Relaxed structures from a DFT study of CH3 adsorbed on Al-terminated θ-CuAl2(001) precovered with 21.9 Cu per nm²

They can include metastable forms and reference structures, such as a clean host or a free molecule. Learned potentials proposed many of the starting structures, and made any amorphous part.

A slab (Al64CCu56H3), relaxed in rev-vdW-DF2 with the first 48 atoms held:
124
Lattice="12.0884 0 0 0 12.0884 0 0 0 25" pbc="T T F"
Al 3.979 0.957 6
Al 10.023 0.957 6
Al 0.957 2.065 6
Al 7.001 2.065 6
Al 5.088 3.979 6
Al 11.132 3.979 6
Al 2.065 5.088 6
Al 8.11 5.088 6
Al 3.979 7.001 6
Al 10.023 7.001 6
Al 0.957 8.11 6
Al 7.001 8.11 6
Al 5.088 10.023 6
Al 11.132 10.023 6
Al 2.065 11.132 6
Al 8.11 11.132 6
Cu 0 0 7.218
Cu 6.044 0 7.218
Cu 3.022 3.022 7.218
Cu 9.066 3.022 7.218
Cu 0 6.044 7.218
Cu 6.044 6.044 7.218
Cu 3.022 9.066 7.218
Cu 9.066 9.066 7.218
Al 2.065 0.957 8.435
Al 8.11 0.957 8.435
Al 5.088 2.065 8.435
Al 11.132 2.065 8.435
Al 0.957 3.979 8.435
Al 7.001 3.979 8.435
Al 3.979 5.088 8.435
Al 10.023 5.088 8.435
Al 2.065 7.001 8.435
Al 8.11 7.001 8.435
Al 5.088 8.11 8.435
Al 11.132 8.11 8.435
Al 0.957 10.023 8.435
Al 7.001 10.023 8.435
Al 3.979 11.132 8.435
Al 10.023 11.132 8.435
Cu 0 0 9.653
Cu 6.044 0 9.653
Cu 3.022 3.022 9.653
Cu 9.066 3.022 9.653
Cu 0 6.044 9.653
Cu 6.044 6.044 9.653
Cu 3.022 9.066 9.653
Cu 9.066 9.066 9.653
Al 2.05 5.025 10.696
Al 8.086 5.016 10.699
Al 5.091 10.041 10.661
Al 11.142 10.034 10.662
Al 5.149 3.949 10.831
Al 11.198 3.938 10.807
Al 3.998 6.977 10.828
Al 10.043 6.973 10.811
Al 2.135 11.169 10.768
Al 8.181 11.169 10.763
Al 4.042 0.982 10.892
Al 10.083 0.972 10.893
Al 0.997 2.055 10.881
Al 7.042 2.063 10.895
Al 0.999 8.106 10.933
Al 7.037 8.108 10.926
Cu 9.149 3.035 12.094
Cu 3.1 3.051 12.097
Cu 0.064 6.029 12.117
Cu 6.091 6.031 12.13
Cu 3.124 9.034 12.149
Cu 9.17 9.024 12.149
Cu 0.054 12.061 12.11
Cu 6.101 12.064 12.108
Cu 2.431 6.238 12.744
Cu 8.47 6.264 12.715
Cu 5.48 9.477 12.949
Cu 11.528 9.473 12.955
Al 2.08 1.164 13.32
Al 5.238 2.048 13.347
Al 10.408 4.76 13.337
Al 8.142 1.177 13.351
Al 11.29 2.055 13.356
Al 7.214 4.023 13.447
Al 4.353 4.762 13.414
Al 1.609 10.567 13.383
Al 7.66 10.565 13.375
Al 1.187 4.016 13.507
Al 4.124 11.441 13.512
Al 10.176 11.443 13.528
Al 4.338 7.393 13.739
Al 10.384 7.395 13.718
Al 7.208 8.021 13.838
Al 1.175 8.017 13.862
Cu 3.219 2.992 14.691
Cu 9.249 3.068 14.7
Cu 0.156 5.985 14.708
Cu 6.218 5.987 14.742
Cu 0.235 12.068 14.694
Cu 6.28 12.071 14.668
Cu 3.278 9.307 14.82
Cu 9.322 9.302 14.82
Cu 5.483 3.663 15.37
Cu 11.517 3.696 15.378
Cu 2.584 11.867 15.414
Cu 8.622 11.851 15.425
Cu 1.172 2.047 15.543
Cu 7.245 2.023 15.581
Cu 9.941 5.717 15.6
Cu 4.57 1.253 15.72
Cu 10.572 1.266 15.682
Cu 3.96 5.753 15.711
Cu 1.044 9.817 15.735
Cu 7.105 9.843 15.742
Cu 11.382 8.124 15.803
Cu 5.377 8.162 15.782
Cu 1.782 4.607 15.917
Cu 7.79 4.602 15.922
Cu 8.08 7.289 15.94
Cu 2.03 7.3 15.967
Cu 4.801 10.723 16.008
Cu 10.835 10.72 16.016
C 2.724 5.871 17.462
H 2.112 5.043 17.892
H 3.729 5.757 17.911
H 2.3 6.79 17.931

A slab (Al64CCu56H3), relaxed in rev-vdW-DF2 with the first 48 atoms held:
124
Lattice="12.0884 0 0 0 12.0884 0 0 0 25" pbc="T T F"
Al 3.979 0.957 6
Al 10.023 0.957 6
Al 0.957 2.065 6
Al 7.001 2.065 6
Al 5.088 3.979 6
Al 11.132 3.979 6
Al 2.065 5.088 6
Al 8.11 5.088 6
Al 3.979 7.001 6
Al 10.023 7.001 6
Al 0.957 8.11 6
Al 7.001 8.11 6
Al 5.088 10.023 6
Al 11.132 10.023 6
Al 2.065 11.132 6
Al 8.11 11.132 6
Cu 0 0 7.218
Cu 6.044 0 7.218
Cu 3.022 3.022 7.218
Cu 9.066 3.022 7.218
Cu 0 6.044 7.218
Cu 6.044 6.044 7.218
Cu 3.022 9.066 7.218
Cu 9.066 9.066 7.218
Al 2.065 0.957 8.435
Al 8.11 0.957 8.435
Al 5.088 2.065 8.435
Al 11.132 2.065 8.435
Al 0.957 3.979 8.435
Al 7.001 3.979 8.435
Al 3.979 5.088 8.435
Al 10.023 5.088 8.435
Al 2.065 7.001 8.435
Al 8.11 7.001 8.435
Al 5.088 8.11 8.435
Al 11.132 8.11 8.435
Al 0.957 10.023 8.435
Al 7.001 10.023 8.435
Al 3.979 11.132 8.435
Al 10.023 11.132 8.435
Cu 0 0 9.653
Cu 6.044 0 9.653
Cu 3.022 3.022 9.653
Cu 9.066 3.022 9.653
Cu 0 6.044 9.653
Cu 6.044 6.044 9.653
Cu 3.022 9.066 9.653
Cu 9.066 9.066 9.653
Al 5.122 3.937 10.742
Al 5.046 10.09 10.707
Al 11.087 10.095 10.742
Al 3.983 0.917 10.832
Al 0.963 2.034 10.806
Al 11.153 3.959 10.82
Al 8.109 5.096 10.761
Al 4.008 7.024 10.821
Al 0.948 8.128 10.75
Al 7.001 8.118 10.804
Al 2.089 11.146 10.847
Al 8.149 11.149 10.845
Al 10.01 0.958 10.859
Al 7.021 2.033 10.868
Al 2.094 5.099 10.926
Al 10.065 7.02 10.879
Cu 0.003 0.003 12.096
Cu 2.99 2.914 12.069
Cu 9.017 3.027 12.122
Cu 6.022 6.03 12.144
Cu 9.071 9.033 12.137
Cu 3.029 9.057 12.102
Cu 6.054 12.057 12.096
Cu 0.017 5.999 12.161
Cu 11.446 8.664 12.676
Cu 5.386 8.77 12.688
Cu 8.289 5.397 13.215
Al 0.848 3.378 13.267
Al 4.493 4.438 13.304
Al 1.179 10.274 13.33
Al 7.257 10.297 13.323
Al 8.126 0.889 13.382
Al 4.874 1.708 13.358
Al 10.875 1.742 13.389
Al 1.417 7.585 13.435
Al 10.103 10.995 13.435
Al 2.068 0.86 13.475
Al 6.931 3.441 13.514
Al 10.592 4.528 13.475
Al 4.043 11.006 13.457
Cu 2.183 5.293 13.626
Al 4.05 6.998 13.711
Al 7.262 7.611 13.689
Al 9.989 7.078 13.8
Cu 3.004 2.984 14.601
Cu 9.098 3.032 14.681
Cu 3.002 9.03 14.721
Cu 6.016 11.979 14.73
Cu 12.052 11.999 14.671
Cu 6.084 5.71 14.781
Cu 8.987 9.083 14.762
Cu 12.057 6.118 14.904
Cu 0.469 8.925 15.313
Cu 5.362 3.107 15.415
Cu 3.849 0.834 15.468
Cu 9.961 0.876 15.517
Cu 11.419 3.15 15.481
Cu 6.633 9.307 15.509
Cu 2.105 11.209 15.489
Cu 8.241 11.315 15.454
Cu 3.853 5.161 15.643
Cu 7.394 1.681 15.7
Cu 9.821 5.277 15.705
Cu 2.187 6.912 15.712
Cu 1.303 1.665 15.767
Cu 1.431 4.362 15.895
Cu 8.016 6.942 15.896
Cu 4.834 7.684 15.888
Cu 4.514 10.437 15.926
Cu 10.645 10.419 15.889
Cu 7.548 4.298 16.023
Cu 10.525 7.734 16.11
C 0.471 3.012 17.326
H 0.94 2.085 17.733
H 11.542 3.04 17.753
H 1.025 3.843 17.826

A slab (Al64CCu56H3), relaxed in rev-vdW-DF2 with the first 48 atoms held:
124
Lattice="12.0884 0 0 0 12.0884 0 0 0 25" pbc="T T F"
Al 3.979 0.957 6
Al 10.023 0.957 6
Al 0.957 2.065 6
Al 7.001 2.065 6
Al 5.088 3.979 6
Al 11.132 3.979 6
Al 2.065 5.088 6
Al 8.11 5.088 6
Al 3.979 7.001 6
Al 10.023 7.001 6
Al 0.957 8.11 6
Al 7.001 8.11 6
Al 5.088 10.023 6
Al 11.132 10.023 6
Al 2.065 11.132 6
Al 8.11 11.132 6
Cu 0 0 7.218
Cu 6.044 0 7.218
Cu 3.022 3.022 7.218
Cu 9.066 3.022 7.218
Cu 0 6.044 7.218
Cu 6.044 6.044 7.218
Cu 3.022 9.066 7.218
Cu 9.066 9.066 7.218
Al 2.065 0.957 8.435
Al 8.11 0.957 8.435
Al 5.088 2.065 8.435
Al 11.132 2.065 8.435
Al 0.957 3.979 8.435
Al 7.001 3.979 8.435
Al 3.979 5.088 8.435
Al 10.023 5.088 8.435
Al 2.065 7.001 8.435
Al 8.11 7.001 8.435
Al 5.088 8.11 8.435
Al 11.132 8.11 8.435
Al 0.957 10.023 8.435
Al 7.001 10.023 8.435
Al 3.979 11.132 8.435
Al 10.023 11.132 8.435
Cu 0 0 9.653
Cu 6.044 0 9.653
Cu 3.022 3.022 9.653
Cu 9.066 3.022 9.653
Cu 0 6.044 9.653
Cu 6.044 6.044 9.653
Cu 3.022 9.066 9.653
Cu 9.066 9.066 9.653
Al 8.082 5.066 10.583
Al 2.093 5.063 10.719
Al 0.987 2.058 10.849
Al 6.985 2.114 10.828
Al 11.194 3.951 10.778
Al 10.028 7.003 10.764
Al 7.04 8.138 10.767
Al 11.199 10.016 10.766
Al 5.042 10.095 10.805
Al 2.101 11.138 10.781
Al 8.137 11.222 10.838
Al 3.982 0.979 10.878
Al 10.074 1.039 10.915
Al 5.114 4.009 10.882
Al 4.091 7.036 10.877
Al 1.019 8.07 10.888
Cu 0.044 0.001 12.122
Cu 5.987 0.052 12.121
Cu 3.067 3.057 12.116
Cu 9.103 3.201 12.108
Cu 0.062 6.029 12.112
Cu 9.167 9.242 12.131
Cu 6.211 6.045 12.154
Cu 3.052 9.012 12.173
Cu 8.729 5.794 12.701
Cu 2.417 6.491 12.652
Cu 5.473 8.499 12.655
Al 7.983 1.286 13.214
Al 2.026 1.225 13.348
Cu 11.494 9.768 13.268
Al 11.258 2.023 13.45
Al 5.065 2.054 13.396
Al 4.222 4.962 13.394
Al 10.471 7.475 13.435
Al 7.233 10.306 13.368
Al 9.893 11.539 13.355
Al 7.058 4.051 13.48
Al 10.649 4.605 13.451
Al 1.74 10.623 13.467
Al 1.22 4.147 13.588
Al 7.582 7.646 13.66
Al 4.416 10.683 13.693
Al 1.064 8.084 13.899
Al 3.8 7.585 14.364
Cu 6.251 0.084 14.613
Cu 3.126 3.052 14.748
Cu 9.17 3.066 14.732
Cu 9.199 9.275 14.668
Cu 0.162 12.063 14.659
Cu 0.014 6.053 14.822
Cu 5.906 6.272 14.868
Cu 5.734 8.847 15.148
Cu 8.627 0.278 15.348
Cu 9.616 6.015 15.263
Cu 2.684 11.982 15.349
Cu 5.339 3.853 15.355
Cu 1.005 2.142 15.496
Cu 7.04 2.219 15.458
Cu 11.308 3.835 15.672
Cu 11.156 8.171 15.725
Cu 3.135 9.505 15.674
Cu 0.769 9.896 15.705
Cu 4.601 1.418 15.826
Cu 7.62 4.773 15.823
Cu 3.688 5.582 15.813
Cu 10.699 1.403 15.853
Cu 10.521 10.849 15.882
Cu 7.817 7.571 16.034
Cu 7.439 10.326 15.981
Cu 1.549 4.575 16.071
Cu 1.826 7.317 16.054
Cu 4.93 11.019 16.202
C 2.533 5.882 17.575
H 3.54 5.797 18.025
H 2.121 6.839 17.982
H 1.912 5.094 18.057

A slab (Al64Cu56), relaxed in rev-vdW-DF2 with the first 48 atoms held:
120
Lattice="12.0884 0 0 0 12.0884 0 0 0 25" pbc="T T F"
Al 3.979 0.957 6
Al 10.023 0.957 6
Al 0.957 2.065 6
Al 7.001 2.065 6
Al 5.088 3.979 6
Al 11.132 3.979 6
Al 2.065 5.088 6
Al 8.11 5.088 6
Al 3.979 7.001 6
Al 10.023 7.001 6
Al 0.957 8.11 6
Al 7.001 8.11 6
Al 5.088 10.023 6
Al 11.132 10.023 6
Al 2.065 11.132 6
Al 8.11 11.132 6
Cu 0 0 7.218
Cu 6.044 0 7.218
Cu 3.022 3.022 7.218
Cu 9.066 3.022 7.218
Cu 0 6.044 7.218
Cu 6.044 6.044 7.218
Cu 3.022 9.066 7.218
Cu 9.066 9.066 7.218
Al 2.065 0.957 8.435
Al 8.11 0.957 8.435
Al 5.088 2.065 8.435
Al 11.132 2.065 8.435
Al 0.957 3.979 8.435
Al 7.001 3.979 8.435
Al 3.979 5.088 8.435
Al 10.023 5.088 8.435
Al 2.065 7.001 8.435
Al 8.11 7.001 8.435
Al 5.088 8.11 8.435
Al 11.132 8.11 8.435
Al 0.957 10.023 8.435
Al 7.001 10.023 8.435
Al 3.979 11.132 8.435
Al 10.023 11.132 8.435
Cu 0 0 9.653
Cu 6.044 0 9.653
Cu 3.022 3.022 9.653
Cu 9.066 3.022 9.653
Cu 0 6.044 9.653
Cu 6.044 6.044 9.653
Cu 3.022 9.066 9.653
Cu 9.066 9.066 9.653
Al 11.094 10.053 10.648
Al 8.032 5.046 10.735
Al 4.031 7.067 10.703
Al 3.963 0.942 10.824
Al 0.958 2.046 10.823
Al 7.023 2.067 10.781
Al 5.081 3.953 10.821
Al 11.149 3.981 10.814
Al 10.048 7.049 10.758
Al 1.008 8.023 10.757
Al 7.023 8.099 10.82
Al 5.049 10.041 10.849
Al 2.062 11.095 10.842
Al 8.12 11.159 10.838
Al 10.055 0.978 10.859
Al 2.061 5.093 10.905
Cu 6.006 0.021 12.122
Cu 3.034 2.996 12.142
Cu 12.07 11.976 12.137
Cu 9.199 3.047 12.159
Cu 5.971 5.93 12.176
Cu 12.017 5.955 12.249
Cu 2.967 9.015 12.193
Cu 9.137 9.121 12.179
Cu 9.413 5.638 12.63
Cu 12.054 9.176 12.628
Cu 5.387 8.33 12.747
Cu 3.483 6.465 12.936
Al 7.651 1.496 13.335
Al 1.609 1.309 13.393
Al 4.53 1.497 13.54
Al 7.435 10.502 13.458
Al 10.633 1.399 13.644
Al 7.465 4.408 13.562
Al 7.672 7.372 13.552
Al 4.487 10.547 13.628
Al 1.672 10.619 13.646
Al 4.628 4.32 13.668
Al 1.615 4.57 13.658
Al 10.547 7.555 13.747
Al 10.438 10.79 13.676
Al 10.96 4.067 13.758
Al 1.467 7.57 13.809
Cu 6.173 0.12 14.834
Cu 5.553 6.45 14.786
Cu 8.945 9.168 14.911
Cu 8.782 0.182 15.008
Cu 6.296 2.733 14.993
Cu 2.89 2.821 15.007
Cu 6.179 8.921 15.043
Cu 2.983 0.079 15.056
Cu 0.39 2.512 15.106
Cu 8.866 2.919 15.143
Cu 9.359 5.588 15.147
Cu 11.944 5.988 15.137
Cu 12.034 9.296 15.164
Cu 3.1 5.888 15.291
Cu 0.399 11.953 15.374
Al 3.953 8.163 15.842
Cu 7.146 4.842 15.973
Cu 7.774 7.264 16.025
Cu 2.213 9.955 15.99
Cu 4.676 4.185 16.138
Cu 4.697 10.642 16.105
Cu 10.602 1.349 16.172
Cu 4.608 1.476 16.197
Cu 1.385 4.466 16.236
Cu 1.468 7.54 16.234
Cu 10.428 7.67 16.195
Cu 7.446 10.605 16.216
Cu 10.341 10.815 16.186
Cu 10.896 3.946 16.265
